Relaxed crystal structures

Ba2Eu2Sb2O (I4/mmm), relaxed in r2SCAN+rVV10:
{"group": "I4/mmm", "cell": {"a": 4.983, "c": 17.767}, "sites": [["Ba", "4e", 0, 0, 0.1677], ["Eu", "4c", 0, 0.5, 0], ["Sb", "4e", 0, 0, 0.3709], ["O", "2a", 0, 0, 0]]}

Ba2Eu2P2O (I4/mmm), relaxed in r2SCAN+rVV10:
{"group": "I4/mmm", "cell": {"a": 4.774, "c": 16.539}, "sites": [["Ba", "4e", 0, 0, 0.1743], ["Eu", "4c", 0, 0.5, 0], ["P", "4e", 0, 0, 0.3746], ["O", "2a", 0, 0, 0]]}

Sr2Eu2P2O (I4/mmm), relaxed in r2SCAN+rVV10:
{"group": "I4/mmm", "cell": {"a": 4.711, "c": 15.776}, "sites": [["Sr", "4e", 0, 0, 0.1745], ["Eu", "4c", 0, 0.5, 0], ["P", "4e", 0, 0, 0.3682], ["O", "2a", 0, 0, 0]]}

Ba2EuO2I2 (I4/mmm), relaxed in r2SCAN+rVV10:
{"group": "I4/mmm", "cell": {"a": 4.692, "c": 17.751}, "sites": [["Eu", "2a", 0, 0, 0], ["O", "4c", 0, 0.5, 0], ["I", "4e", 0, 0, 0.1828], ["Ba", "4e", 0, 0, 0.4031]]}

Eu2WO2N2 (I4/mmm), relaxed in r2SCAN+rVV10:
{"group": "I4/mmm", "cell": {"a": 3.951, "c": 12.241}, "sites": [["W", "2a", 0, 0, 0], ["N", "4c", 0, 0.5, 0], ["O", "4e", 0, 0, 0.1658], ["Eu", "4e", 0, 0, 0.359]]}

Eu2VO4 (I4/mmm), relaxed in r2SCAN+rVV10:
{"group": "I4/mmm", "cell": {"a": 3.793, "c": 12.364}, "sites": [["V", "2a", 0, 0, 0], ["O", "4c", 0, 0.5, 0], ["O", "4e", 0, 0, 0.1658], ["Eu", "4e", 0, 0, 0.3555]]}

Ba2Eu2ON2 (I4/mmm), relaxed in r2SCAN+rVV10:
{"group": "I4/mmm", "cell": {"a": 4.574, "c": 14.033}, "sites": [["Ba", "4e", 0, 0, 0.2007], ["Eu", "4c", 0, 0.5, 0], ["N", "4e", 0, 0, 0.3841], ["O", "2a", 0, 0, 0]]}

K2Eu2OS2 (I4/mmm), relaxed in PBE:
{"group": "I4/mmm", "cell": {"a": 4.809, "c": 16.041}, "sites": [["K", "4e", 0, 0, 0.1808], ["Eu", "4c", 0, 0.5, 0], ["S", "4e", 0, 0, 0.3812], ["O", "2a", 0, 0, 0]]}
